Relaxed point defects in La2Ti2SiO9 (P21/c)

Each is one defect in a periodic cell, named by the atoms that it adds and removes. Nearby atoms may have rearranged, and its site needn't be the most stable one. Unless it was free, the lattice is the bulk crystal's, which may come from another functional.

Si in place of one La atom (La15O72Si9Ti16, charge +2, atomic moments summing to 0.9 μB), loosely relaxed in r2SCAN:
112
Lattice="0.9478 0 -9.8831 0 -11.5822 0 -12.8006 0 -0.0777" pbc="T T T"
O -0.816 -9.886 -9.866
O -8.596 -8.207 -9.857
La -6.543 -4.233 -9.904
O -8.61 -10.963 -9.821
O -10.038 -1.783 -9.801
O -7.336 -1.829 -9.732
Si -2.229 -10.648 -9.55
La 0.005 -7.451 -9.63
O -8.819 -4.705 -9.276
O -6.285 -9.081 -9.169
O -0.046 -2.564 -9.176
Ti -3.692 -1.993 -9.105
Ti -9.978 -9.713 -8.967
O -6.422 -6.381 -8.953
O -0.076 -5.2 -8.972
Ti -1.251 -3.954 -8.524
O -4.681 -0.676 -8.462
O -11.056 -10.963 -8.294
Ti -7.417 -7.734 -8.311
O -4.81 -3.367 -8.247
O -11.115 -8.3 -8.095
O -2.372 -10.604 -7.921
O -3.767 -7.585 -7.651
Si -8.853 -4.864 -7.667
La -4.649 -10.001 -7.573
La -11.098 -1.657 -7.577
O -2.515 -5.179 -7.51
O -2.419 -2.521 -7.509
O -8.845 -9.132 -7.376
O -1.065 -7.568 -7.365
La -6.669 -1.559 -7.354
O -8.794 -6.47 -7.286
La -0.202 -10.001 -7.14
O -10.291 -4.237 -7.116
O -7.604 -3.979 -7.124
Si -2.469 -6.795 -7.049
O -8.901 -0.97 -6.987
O -6.523 -8.247 -6.703
Ti -3.952 -3.86 -6.602
O -0.329 -0.759 -6.609
Ti -10.183 -7.823 -6.538
O -6.598 -10.924 -6.444
O 0.266 -3.839 -6.416
O -11.314 -6.362 -6.009
O -5.001 -5.12 -5.938
Ti -1.624 -1.725 -5.887
Ti -7.635 -9.608 -5.813
O -5.058 -2.456 -5.752
Si -11.299 -4.737 -5.733
O -11.379 -9.032 -5.611
O -2.584 -6.783 -5.417
Si -9.071 -0.884 -5.361
O -4.02 -9.677 -5.19
La -4.933 -7.317 -5.081
O -2.777 -3.338 -5.067
O -10.533 -1.529 -5.106
O -2.847 -0.502 -5.137
O -9.027 -10.863 -4.904
O -1.298 -9.786 -4.923
O -9.078 -8.206 -4.93
La -6.991 -4.173 -4.824
La -0.399 -7.317 -4.658
O -7.836 -1.75 -4.731
Si -2.736 -10.478 -4.602
O -10.037 -4.563 -4.605
O 0.02 -4.782 -4.447
O -0.724 -2.196 -4.297
O -6.773 -9.055 -4.206
O -6.985 -6.376 -4.054
Ti -4.221 -1.965 -4.096
Ti -10.46 -9.63 -3.995
Ti -1.512 -3.729 -3.573
O -5.22 -0.638 -3.476
O -11.523 -10.937 -3.44
Ti -7.962 -7.707 -3.375
O -5.319 -3.321 -3.292
O -11.637 -8.288 -3.131
O -2.853 -10.537 -2.983
Si -9.651 -4.771 -2.984
La -11.561 -1.74 -3.001
O -4.247 -7.57 -2.734
O -2.951 -5.147 -2.676
La -5.147 -9.985 -2.613
O -9.483 -6.387 -2.599
O -8.217 -4.033 -2.644
O -2.972 -2.444 -2.601
O -1.521 -7.495 -2.483
O -9.323 -9.122 -2.448
La -7.227 -1.52 -2.371
La -0.642 -10.039 -2.212
Si -2.944 -6.748 -2.173
O -10.802 -3.965 -2.218
O -9.515 -1.054 -1.994
O -0.729 -3.396 -1.917
O -7.056 -8.199 -1.746
Ti -4.385 -3.901 -1.724
O -0.683 -0.756 -1.578
O -7.135 -10.904 -1.537
Ti -10.727 -7.73 -1.531
O -5.5 -5.152 -1.124
Ti -1.815 -1.958 -0.99
Ti -8.165 -9.587 -0.896
O -11.813 -6.466 -0.911
O -5.49 -2.486 -0.836
O -11.823 -9.15 -0.672
O -3.094 -6.77 -0.542
Si -9.628 -1.012 -0.364
O -4.465 -9.821 -0.255
La -5.367 -7.343 -0.164
La -11.912 -4.168 -0.243
O -3.241 -3.498 -0.129
O -3.184 -0.697 -0.116
